Relaxed point defects in SrCa2O3 (P-3m1)

Each is one defect in a periodic cell, named by the atoms that it adds and removes. Nearby atoms may have rearranged, and its site needn't be the most stable one. Unless it was free, the lattice is the bulk crystal's, which may come from another functional.

One interstitial Ru atom (Ca36O54RuSr18, charge +2), loosely relaxed in r2SCAN:
109
Lattice="10.4234 0 0 5.2117 9.0269 0 0 0 17.0669" pbc="T T T"
O 0.097 0.057 0.047
O 3.376 0.06 0.046
O 1.738 2.894 0.047
O 5.175 2.989 0.042
O 8.723 2.988 0.042
O 10.426 6.019 0.009
O 13.892 6.018 0.009
O 6.948 6.058 0.044
O 12.158 9.021 0.013
Sr 6.948 2.006 1.543
Sr 5.208 5.014 1.546
Sr 8.687 5.013 1.545
Sr 12.158 5.032 1.578
Sr 10.436 8.01 1.58
Sr 13.88 8.01 1.583
Sr 3.548 2.048 1.803
Sr 10.347 2.048 1.805
Sr 6.947 7.937 1.804
O 5.237 0.976 3.117
O 8.658 0.976 3.118
O 3.463 4.046 3.119
O 6.948 4.012 3.088
O 10.432 4.046 3.118
O 5.176 7.011 3.119
O 8.719 7.01 3.118
O 12.159 7.02 3.052
O 1.737 1.003 3.216
Ca 6.947 0 4.48
Ca 5.24 3.025 4.506
Ca 8.654 3.025 4.507
Ca 12.159 3.023 4.533
Ca 3.474 6.015 4.48
Ca 6.947 5.981 4.509
Ca 10.42 6.016 4.48
Ca 8.699 9.018 4.532
Ca 15.619 9.018 4.533
O 3.486 2.013 5.833
O 6.948 2.015 5.83
O 10.409 2.013 5.833
O 5.219 5.009 5.83
O 8.678 5.009 5.83
O 12.159 5.015 5.83
O 6.948 8.009 5.833
O 10.423 8.022 5.831
O 13.896 8.023 5.831
Ca 12.16 7.021 7.148
Ca 1.736 1.003 7.201
Ca 5.213 1.006 7.188
Ca 8.684 1.006 7.188
Ca 3.479 4.011 7.189
Ca 6.948 4.012 7.212
Ca 10.417 4.01 7.189
Ca 5.214 7.016 7.188
Ca 8.682 7.016 7.188
O 5.203 3.003 8.542
O 8.693 3.003 8.542
O 6.948 6.027 8.543
O 10.429 6.021 8.517
O 13.891 6.021 8.517
O 12.16 9.019 8.517
O 0.009 0.004 8.56
O 3.464 0.005 8.56
O 1.737 2.998 8.56
Ca 12.16 5.054 9.84
Ca 10.457 8.004 9.84
Ca 13.864 8.004 9.84
Ca 3.49 2.014 9.884
Ca 6.949 1.999 9.875
Ca 10.408 2.014 9.885
Ca 5.205 5.018 9.874
Ca 8.692 5.017 9.874
Ca 6.949 8.007 9.886
O 5.244 0.982 11.224
O 8.654 0.982 11.225
O 3.473 4.049 11.224
O 6.948 4.012 11.217
O 10.424 4.049 11.225
O 5.178 7.003 11.225
O 8.719 7.002 11.225
O 12.16 7.021 11.271
O 1.737 1.004 11.403
Ca 12.162 3.199 12.452
Ca 8.852 8.933 12.45
Ca 15.47 8.932 12.452
Ca 6.949 0.003 12.618
Ca 5.258 3.036 12.584
Ca 8.641 3.035 12.585
Ca 3.477 6.016 12.617
Ca 6.949 5.965 12.586
Ca 10.421 6.016 12.617
O 3.671 2.118 13.902
O 10.225 2.117 13.904
O 6.947 7.797 13.904
O 6.949 2.006 14.016
O 5.21 5.015 14.017
O 8.687 5.015 14.018
O 12.16 4.994 13.995
O 10.403 8.034 13.995
O 13.915 8.033 13.994
Sr 1.738 1.004 14.276
Sr 5.215 1.026 15.512
Sr 8.682 1.024 15.513
Sr 3.493 4 15.511
Sr 6.949 4.01 15.549
Sr 10.404 3.999 15.511
Sr 5.231 7.01 15.513
Sr 8.664 7.01 15.512
Sr 12.16 7.022 15.538
Ru 1.736 1.002 16.894

One interstitial Ru atom (Ca36O54RuSr18, charge +4), loosely relaxed in r2SCAN:
109
Lattice="10.4234 0 0 5.2117 9.0269 0 0 0 17.0669" pbc="T T T"
O 0.027 0.017 0.043
O 6.918 0.018 0.044
O 8.687 3.007 0.046
O 3.474 5.978 0.04
O 6.945 6.02 0.042
O 10.426 6.019 0.043
Sr 3.478 2.016 0.784
Sr 6.978 2.025 1.479
Sr 10.394 2.023 1.481
Sr 5.244 5.037 1.482
Sr 8.686 5.019 1.532
Sr 12.128 5.036 1.482
Sr 6.949 7.99 1.481
Sr 10.421 7.989 1.48
Sr 13.897 8.021 1.518
O 8.684 1.001 3.085
O 6.927 3.999 3.101
O 10.444 3.998 3.101
O 5.21 7.02 3.088
O 8.685 7.045 3.103
O 12.16 7.021 3.089
O 1.857 1.069 3.172
O 5.088 1.072 3.173
O 3.476 3.856 3.168
Ru 3.472 1.995 3.302
Ca 8.684 2.997 4.456
Ca 6.938 6.021 4.456
Ca 10.432 6.022 4.456
Ca 13.896 6.087 4.502
Ca 12.218 8.991 4.504
Ca 15.573 8.991 4.505
Ca 5.519 3.186 4.695
Ca 11.849 3.187 4.7
Ca 8.684 8.662 4.706
O 3.473 2.001 5.299
O 6.992 1.979 5.842
O 10.377 1.978 5.842
O 8.686 5.014 5.816
O 5.208 5.065 5.841
O 12.162 5.067 5.84
O 6.899 7.996 5.843
O 10.471 7.996 5.843
O 13.897 8.023 5.802
Ca 8.684 1.009 7.243
Ca 5.216 7.015 7.244
Ca 12.153 7.016 7.244
Ca 1.651 0.953 7.257
Ca 5.293 0.954 7.256
Ca 6.995 4.038 7.295
Ca 10.373 4.038 7.296
Ca 3.473 4.107 7.258
Ca 8.684 6.961 7.298
O 0.003 0.002 8.539
O 3.473 0.024 8.46
O 6.944 0.002 8.538
O 1.758 2.996 8.46
O 5.189 2.996 8.461
O 3.473 6.012 8.538
O 8.685 3.015 8.565
O 6.953 6.013 8.566
O 10.417 6.014 8.565
Ca 3.473 2.006 9.892
Ca 6.95 2.003 9.94
Ca 10.42 2.002 9.94
Ca 5.209 5.017 9.94
Ca 12.161 5.017 9.94
Ca 6.943 8.023 9.94
Ca 10.425 8.023 9.94
Ca 13.896 8.024 9.918
Ca 8.685 5.014 9.984
O 8.685 0.996 11.248
O 5.204 7.026 11.248
O 12.166 7.025 11.248
O 1.74 1.005 11.255
O 5.207 1.005 11.255
O 3.474 4.008 11.255
O 6.935 4.004 11.254
O 10.436 4.004 11.254
O 8.685 7.038 11.253
Ca 5.216 3.013 12.601
Ca 8.686 3.003 12.621
Ca 12.156 3.013 12.602
Ca 6.943 6.024 12.62
Ca 10.428 6.024 12.62
Ca 13.897 6.041 12.605
Ca 8.685 9.023 12.602
Ca 12.179 9.017 12.605
Ca 15.616 9.018 12.606
O 3.474 2.006 14.028
O 6.971 2.008 13.976
O 10.399 2.009 13.977
O 5.225 5.037 13.977
O 8.685 5.019 13.963
O 12.145 5.037 13.979
O 6.938 8.004 13.979
O 10.433 8.005 13.979
O 13.897 8.025 14.014
Sr 1.664 0.964 15.38
Sr 5.285 0.965 15.381
Sr 3.475 4.097 15.372
Sr 8.686 1.003 15.52
Sr 6.978 4.028 15.474
Sr 10.396 4.028 15.474
Sr 5.208 7.026 15.52
Sr 8.687 6.996 15.479
Sr 12.164 7.027 15.52
O 12.093 3.049 16.985
O 5.279 3.052 16.983
O 8.683 8.957 16.991

One interstitial Ru atom (Ca36O54RuSr18, atomic moments summing to 1.8 μB), loosely relaxed in r2SCAN:
109
Lattice="10.4234 0 0 5.2117 9.0269 0 0 0 17.0669" pbc="T T T"
O 6.948 0.003 0.01
O 5.21 3.013 0.048
O 8.685 3.01 0.048
O 3.478 6.017 0.011
O 6.945 6.016 0.047
O 10.424 6.02 0.013
O 12.15 3.106 0.157
O 8.766 8.971 0.164
O 15.561 8.986 0.157
Sr 6.95 2 1.553
Sr 5.205 5.02 1.558
Sr 8.693 5.019 1.552
Sr 12.16 5.049 1.592
Sr 10.453 8.007 1.593
Sr 13.871 8.009 1.59
Sr 3.506 2.027 1.703
Sr 10.395 2.023 1.697
Sr 6.947 7.989 1.7
O 5.235 0.993 3.145
O 8.663 0.993 3.143
O 3.476 4.039 3.145
O 6.948 4.013 3.102
O 10.42 4.038 3.144
O 5.189 7.007 3.145
O 8.707 7.005 3.145
O 12.162 7.021 3.15
O 1.738 1.003 3.258
Ca 6.95 0.007 4.479
Ca 5.228 3.02 4.485
Ca 8.67 3.019 4.484
Ca 12.16 3.016 4.505
Ca 3.479 6.016 4.48
Ca 6.948 6 4.484
Ca 10.419 6.015 4.479
Ca 8.693 9.023 4.507
Ca 15.629 9.025 4.505
O 6.948 2.019 5.848
O 5.222 5.01 5.849
O 8.675 5.011 5.848
O 10.42 8.026 5.849
O 3.487 2.014 5.854
O 10.411 2.014 5.853
O 12.16 5.012 5.851
O 6.948 8.01 5.854
O 13.901 8.027 5.851
Ca 1.737 1.004 7.193
Ca 5.212 1.006 7.187
Ca 8.686 1.008 7.186
Ca 3.477 4.012 7.188
Ca 6.949 4.013 7.203
Ca 10.419 4.011 7.186
Ca 5.214 7.02 7.188
Ca 8.684 7.021 7.187
Ca 12.159 7.023 7.154
O 5.203 3.004 8.55
O 8.693 3.005 8.549
O 6.949 6.029 8.55
O 10.43 6.022 8.526
O 13.888 6.024 8.525
O 12.161 9.02 8.526
O 0.006 0.006 8.562
O 3.466 0.006 8.563
O 1.736 3.001 8.562
Ca 3.484 2.014 9.894
Ca 6.949 1.999 9.886
Ca 10.411 2.014 9.896
Ca 5.202 5.022 9.884
Ca 8.692 5.019 9.886
Ca 12.16 5.054 9.863
Ca 6.948 8.013 9.896
Ca 10.456 8.006 9.862
Ca 13.864 8.006 9.863
O 5.241 0.98 11.221
O 8.655 0.98 11.223
O 6.946 4.014 11.209
O 3.469 4.052 11.222
O 10.427 4.051 11.224
O 5.175 7.008 11.222
O 8.72 7.007 11.222
O 1.734 1.005 11.34
O 12.16 7.022 11.274
Ca 12.163 3.176 12.479
Ca 8.828 8.947 12.477
Ca 15.492 8.943 12.481
Ca 5.261 3.039 12.609
Ca 8.634 3.04 12.612
Ca 6.949 5.962 12.611
Ca 6.946 0.014 12.656
Ca 3.484 6.013 12.658
Ca 10.412 6.015 12.654
O 3.661 2.115 13.843
O 6.946 7.809 13.847
O 10.229 2.116 13.854
O 6.944 1.998 14.017
O 5.206 5.018 14.017
O 8.688 5.022 14.014
O 12.158 4.995 13.993
O 10.403 8.036 13.994
O 13.913 8.036 13.994
Sr 1.735 1.006 14.36
Sr 5.153 1.02 15.571
Sr 8.733 1.021 15.569
Sr 3.458 3.958 15.566
Sr 6.949 4.01 15.551
Sr 10.43 3.964 15.567
Sr 12.161 7.022 15.562
Sr 5.25 7.06 15.566
Sr 8.644 7.059 15.569
Ru 1.754 1.01 16.819

One interstitial Ru atom (Ca36O54RuSr18, charge -2), loosely relaxed in r2SCAN:
109
Lattice="10.4234 0 0 5.2117 9.0269 0 0 0 17.0669" pbc="T T T"
O 6.951 0.008 0.01
O 5.213 3.011 0.033
O 8.682 3.012 0.031
O 10.416 6.042 0.036
O 13.908 6.038 0.037
O 12.151 3.288 0.149
O 6.949 5.878 0.083
O 8.928 8.966 0.225
O 15.398 8.971 0.224
Sr 3.416 1.985 1.541
Sr 6.948 1.997 1.531
Sr 10.477 1.989 1.539
Sr 5.185 4.985 1.553
Sr 8.714 4.986 1.551
Sr 12.163 5.075 1.613
Sr 10.474 8.007 1.617
Sr 13.85 8.006 1.613
Sr 6.949 7.867 1.732
O 6.948 4.008 3.122
O 5.232 1.007 3.153
O 8.661 1.006 3.154
O 3.466 4.016 3.159
O 10.43 4.019 3.162
O 5.149 6.974 3.188
O 8.748 6.973 3.188
O 12.158 7.03 3.234
O 1.735 0.983 3.253
Ca 5.206 3.001 4.445
Ca 8.69 3.001 4.444
Ca 3.483 0.001 4.467
Ca 6.948 0.016 4.484
Ca 10.413 0.001 4.467
Ca 1.736 2.996 4.463
Ca 3.469 6.003 4.492
Ca 6.949 5.991 4.476
Ca 10.427 6.003 4.492
O 3.483 2.006 5.858
O 6.947 2.017 5.856
O 10.411 2.007 5.859
O 5.219 5.005 5.859
O 8.676 5.006 5.86
O 12.16 4.999 5.872
O 6.948 8.01 5.854
O 10.417 8.033 5.869
O 13.901 8.032 5.868
Ca 1.736 1.004 7.181
Ca 5.208 1.01 7.183
Ca 8.688 1.01 7.183
Ca 3.474 4.006 7.182
Ca 6.948 4.01 7.186
Ca 10.422 4.007 7.182
Ca 5.214 7.027 7.182
Ca 8.682 7.027 7.182
Ca 12.159 7.027 7.161
O 6.948 0 8.527
O 5.204 3.012 8.544
O 8.691 3.011 8.544
O 6.948 6.035 8.544
O 10.43 6.028 8.524
O 13.889 6.028 8.524
O 0.006 0.009 8.554
O 3.467 0.009 8.554
O 12.16 3.01 8.553
Ca 3.481 2.02 9.901
Ca 6.948 2.007 9.889
Ca 10.414 2.021 9.901
Ca 5.203 5.031 9.887
Ca 8.693 5.031 9.887
Ca 12.159 5.061 9.878
Ca 6.948 8.026 9.904
Ca 10.451 8.018 9.88
Ca 13.868 8.018 9.88
O 5.24 0.993 11.209
O 8.657 0.993 11.209
O 6.947 4.026 11.191
O 3.469 4.063 11.212
O 10.426 4.063 11.212
O 5.167 7.019 11.2
O 8.729 7.018 11.201
O 1.737 1.039 11.266
O 12.16 7.032 11.266
Ca 12.16 3.171 12.497
Ca 8.787 8.968 12.511
Ca 15.533 8.968 12.51
Ca 5.265 3.051 12.617
Ca 8.631 3.052 12.617
Ca 6.949 5.985 12.62
Ca 6.948 0.026 12.675
Ca 3.497 6.031 12.685
Ca 10.399 6.031 12.685
O 6.947 7.906 13.691
O 3.668 2.145 13.821
O 10.229 2.146 13.822
O 6.949 2.004 13.985
O 5.231 5.036 13.986
O 8.664 5.036 13.983
O 12.161 5.013 13.98
O 10.408 8.043 13.98
O 13.914 8.044 13.981
Sr 1.736 1.081 14.472
Sr 6.947 4.003 15.546
Sr 5.125 1.01 15.589
Sr 8.772 1.01 15.588
Sr 3.461 3.988 15.595
Sr 10.434 3.991 15.595
Sr 12.161 7.037 15.583
Sr 5.306 7.117 15.63
Sr 8.594 7.119 15.631
Ru 1.742 0.505 16.761

One interstitial Ru atom (Ca36O54RuSr18, charge -1, atomic moments summing to 0.9 μB), loosely relaxed in r2SCAN:
109
Lattice="10.4234 0 0 5.2117 9.0269 0 0 0 17.0669" pbc="T T T"
O 6.951 0.012 0.014
O 8.668 3.017 0.039
O 3.482 6.017 0.011
O 6.946 5.997 0.036
O 10.425 6.022 0.012
O 5.224 3.017 0.055
O 12.095 3.224 0.208
O 8.802 8.864 0.201
O 15.557 8.956 0.167
Sr 8.698 5.024 1.546
Sr 6.96 2.007 1.552
Sr 10.428 2.012 1.622
Sr 5.216 5.027 1.551
Sr 12.161 5.079 1.607
Sr 6.955 8.031 1.613
Sr 10.464 8.002 1.598
Sr 13.887 8.02 1.582
Sr 3.527 2.037 1.72
O 8.668 0.998 3.145
O 6.949 4.014 3.112
O 5.197 7.009 3.147
O 5.248 0.992 3.161
O 10.416 4.042 3.154
O 3.483 4.052 3.162
O 8.705 7.001 3.154
O 12.17 7.032 3.188
O 1.744 1.008 3.263
Ca 0.002 0.002 4.479
Ca 6.958 0.008 4.48
Ca 5.228 3.02 4.481
Ca 8.685 3.016 4.462
Ca 12.156 3.02 4.487
Ca 3.485 6.025 4.481
Ca 6.952 6.016 4.462
Ca 10.418 6.018 4.48
Ca 8.691 9.019 4.487
O 3.484 2.013 5.855
O 6.95 2.019 5.852
O 10.414 2.014 5.855
O 5.222 5.011 5.852
O 8.677 5.011 5.852
O 12.159 5.011 5.857
O 6.95 8.014 5.855
O 10.418 8.027 5.858
O 13.906 8.03 5.858
Ca 1.736 1.004 7.188
Ca 5.208 1.005 7.183
Ca 8.689 1.007 7.182
Ca 3.473 4.01 7.183
Ca 6.95 4.014 7.191
Ca 10.42 4.01 7.184
Ca 5.215 7.023 7.182
Ca 8.681 7.021 7.184
Ca 12.159 7.021 7.158
O 5.2 3.003 8.546
O 8.69 3.004 8.547
O 6.946 6.025 8.547
O 10.426 6.021 8.527
O 13.888 6.021 8.526
O 12.157 9.018 8.525
O 0.003 0.003 8.559
O 3.465 0.003 8.56
O 1.734 3 8.56
Ca 3.478 2.009 9.9
Ca 6.942 1.995 9.885
Ca 10.409 2.01 9.9
Ca 5.198 5.016 9.886
Ca 8.688 5.017 9.888
Ca 12.156 5.049 9.873
Ca 6.944 8.011 9.9
Ca 10.45 8.004 9.874
Ca 13.861 8.004 9.871
O 5.237 0.975 11.216
O 8.647 0.976 11.216
O 3.462 4.049 11.215
O 6.938 4.006 11.204
O 10.422 4.048 11.215
O 5.17 7.002 11.217
O 8.715 7.003 11.217
O 1.726 0.996 11.309
O 12.156 7.019 11.276
Ca 12.154 3.15 12.501
Ca 15.494 8.948 12.488
Ca 8.806 8.952 12.5
Ca 5.247 3.029 12.615
Ca 8.626 3.036 12.614
Ca 6.943 5.952 12.616
Ca 6.94 0.015 12.675
Ca 3.482 6.004 12.671
Ca 10.402 6.006 12.666
O 3.622 2.093 13.78
O 10.23 2.109 13.807
O 6.94 7.798 13.823
O 6.933 1.997 14.013
O 5.196 5.003 14.009
O 8.678 5.008 14.001
O 12.154 5.001 13.988
O 10.403 8.028 13.991
O 13.915 8.033 13.993
Sr 1.706 0.983 14.425
Sr 5.102 1.01 15.592
Sr 8.765 1.02 15.588
Sr 3.427 3.924 15.584
Sr 10.446 3.939 15.578
Sr 6.937 4.001 15.553
Sr 12.158 7.024 15.574
Sr 5.258 7.066 15.585
Sr 8.636 7.066 15.578
Ru 1.927 1.167 16.803

One interstitial Ru atom (Ca36O54RuSr18, charge +1, atomic moments summing to 0.9 μB), loosely relaxed in r2SCAN:
109
Lattice="10.4234 0 0 5.2117 9.0269 0 0 0 17.0669" pbc="T T T"
O 6.95 0.005 0.005
O 5.171 2.98 0.044
O 8.714 2.987 0.041
O 3.482 6.027 0.006
O 6.948 6.008 0.031
O 10.416 6.026 0.005
O 12.149 3.081 0.101
O 5.302 9.002 0.091
O 8.614 8.984 0.097
Sr 6.949 2.013 1.548
Sr 5.216 5.014 1.548
Sr 8.683 5.014 1.549
Sr 12.159 5.061 1.585
Sr 10.425 8.023 1.569
Sr 13.901 8.028 1.568
Sr 6.951 7.969 1.716
Sr 3.529 2.044 1.783
Sr 10.371 2.046 1.767
O 5.236 0.987 3.124
O 8.664 0.989 3.121
O 3.47 4.048 3.129
O 6.948 4.01 3.097
O 10.427 4.047 3.128
O 5.185 7.009 3.12
O 8.713 7.007 3.122
O 12.164 7.041 3.083
O 1.737 1.004 3.233
Ca 6.949 0.002 4.468
Ca 5.233 3.024 4.497
Ca 8.664 3.023 4.493
Ca 12.159 3.025 4.516
Ca 3.477 6.023 4.471
Ca 6.948 5.999 4.483
Ca 10.42 6.023 4.47
Ca 8.693 9.016 4.51
Ca 15.628 9.018 4.509
O 3.484 2.012 5.837
O 6.948 2.016 5.832
O 10.412 2.013 5.837
O 5.219 5.011 5.832
O 8.678 5.011 5.832
O 12.16 5.018 5.832
O 6.949 8.01 5.838
O 10.422 8.024 5.833
O 13.898 8.024 5.833
Ca 12.16 7.02 7.149
Ca 1.736 1.001 7.191
Ca 5.211 1.004 7.18
Ca 8.685 1.005 7.18
Ca 3.476 4.011 7.181
Ca 6.948 4.012 7.198
Ca 10.419 4.011 7.182
Ca 5.214 7.017 7.182
Ca 8.682 7.017 7.182
O 5.203 3.002 8.54
O 8.692 3.002 8.541
O 6.947 6.022 8.542
O 10.427 6.018 8.519
O 13.891 6.018 8.518
O 12.159 9.018 8.518
O 0.007 0.002 8.556
O 3.466 0.002 8.556
O 1.736 2.998 8.556
Ca 10.454 8.002 9.849
Ca 13.864 8.002 9.848
Ca 3.483 2.009 9.886
Ca 6.947 1.996 9.875
Ca 10.411 2.009 9.886
Ca 5.204 5.013 9.876
Ca 8.691 5.013 9.876
Ca 12.159 5.048 9.85
Ca 6.947 8.007 9.885
O 5.24 0.979 11.223
O 8.653 0.98 11.221
O 3.471 4.041 11.223
O 6.946 4.003 11.219
O 10.422 4.042 11.222
O 5.178 6.999 11.218
O 8.716 6.998 11.219
O 12.159 7.017 11.27
O 1.736 0.997 11.374
Ca 12.157 3.184 12.47
Ca 8.84 8.928 12.463
Ca 15.477 8.93 12.459
Ca 6.948 0.004 12.634
Ca 5.251 3.026 12.598
Ca 8.642 3.027 12.598
Ca 3.483 6.01 12.63
Ca 6.948 5.958 12.596
Ca 10.411 6.009 12.631
O 3.649 2.104 13.876
O 10.244 2.103 13.87
O 6.946 7.8 13.868
O 6.948 1.987 14.019
O 5.209 5.008 14.008
O 8.682 5.006 14.009
O 12.159 5.002 13.986
O 10.404 8.028 13.992
O 13.917 8.029 13.994
Sr 1.735 0.985 14.345
Sr 5.178 1.014 15.533
Sr 8.723 1.017 15.536
Sr 3.477 3.991 15.523
Sr 6.944 3.994 15.549
Sr 10.42 3.987 15.524
Sr 5.249 7.025 15.534
Sr 8.648 7.027 15.531
Sr 12.16 7.022 15.546
Ru 1.753 1.117 16.866

One interstitial Ru atom (Ca36O54RuSr18, charge +3, atomic moments summing to 0.9 μB), relaxed in r2SCAN:
109
Lattice="10.4234 0 0 5.2117 9.0269 0 0 0 17.0669" pbc="T T T"
O 10.425 6.017 0.017
O 13.887 6.013 0.016
O 12.152 9.02 0.016
O 5.177 2.99 0.052
O 8.748 2.975 0.054
O 6.95 6.093 0.054
Sr 6.953 2.003 1.555
Sr 5.211 5.021 1.555
Sr 8.687 5.016 1.555
Sr 12.157 5.037 1.598
Sr 10.444 8.008 1.599
Sr 13.863 8.003 1.607
Sr 3.574 2.065 1.821
Sr 10.33 2.076 1.85
Sr 6.962 7.906 1.856
O 12.157 7.017 3.045
O 5.236 0.977 3.112
O 8.668 0.976 3.114
O 3.465 4.047 3.112
O 6.951 4.013 3.087
O 10.433 4.05 3.12
O 5.179 7.018 3.116
O 8.724 7.01 3.121
O 1.742 1.006 3.156
Ca 6.948 0.006 4.492
Ca 5.247 3.029 4.523
Ca 8.649 3.031 4.53
Ca 12.166 3.028 4.544
Ca 3.479 6.014 4.492
Ca 6.95 5.974 4.531
Ca 10.421 6.015 4.494
Ca 8.706 9.022 4.545
Ca 15.62 9.019 4.545
O 3.486 2.013 5.825
O 6.95 2.014 5.831
O 10.416 2.013 5.824
O 5.219 5.011 5.831
O 8.68 5.011 5.834
O 12.163 5.016 5.826
O 6.951 8.014 5.824
O 10.427 8.026 5.826
O 13.898 8.024 5.824
Ca 1.739 1.003 7.206
Ca 5.214 1.008 7.194
Ca 8.687 1.007 7.194
Ca 3.48 4.011 7.194
Ca 6.949 4.012 7.22
Ca 10.421 4.01 7.194
Ca 5.215 7.019 7.194
Ca 8.684 7.02 7.193
Ca 12.163 7.022 7.152
O 5.203 3.004 8.544
O 8.697 3.003 8.544
O 6.949 6.03 8.544
O 10.43 6.022 8.515
O 13.893 6.022 8.516
O 12.162 9.021 8.516
O 0.013 0.007 8.567
O 3.463 0.007 8.567
O 1.738 2.995 8.567
Ca 12.161 5.056 9.83
Ca 10.459 8.003 9.83
Ca 13.864 8.005 9.831
Ca 3.493 2.017 9.885
Ca 6.95 2.002 9.872
Ca 10.407 2.016 9.888
Ca 5.208 5.018 9.872
Ca 8.692 5.018 9.871
Ca 6.949 8.005 9.888
O 5.247 0.985 11.227
O 8.65 0.987 11.229
O 6.951 4.013 11.226
O 3.476 4.051 11.227
O 10.419 4.052 11.23
O 5.18 6.998 11.23
O 8.719 6.997 11.23
O 12.159 7.02 11.272
O 1.737 1.003 11.462
Ca 12.162 3.241 12.439
Ca 8.888 8.912 12.439
Ca 15.434 8.911 12.443
Ca 6.946 0 12.604
Ca 5.257 3.036 12.58
Ca 8.644 3.037 12.58
Ca 3.473 6.015 12.605
Ca 6.951 5.968 12.58
Ca 10.422 6.017 12.611
O 3.675 2.121 13.933
O 10.221 2.113 13.933
O 6.941 7.795 13.934
O 6.944 2.013 14.013
O 5.214 5.008 14.014
O 8.691 5.017 14.026
O 12.163 4.993 14.005
O 10.406 8.037 14.004
O 13.908 8.031 14.002
Sr 1.743 1.008 14.157
Sr 5.224 1.041 15.496
Sr 8.647 1.037 15.479
Sr 3.51 4.001 15.498
Sr 6.953 4.016 15.547
Sr 10.396 3.999 15.497
Sr 5.22 6.971 15.479
Sr 8.663 7.002 15.495
Sr 12.156 7.018 15.535
Ru 1.648 0.934 16.872
O 0.087 0.055 17.041
O 3.313 0.134 17.064
O 1.768 2.787 17.064
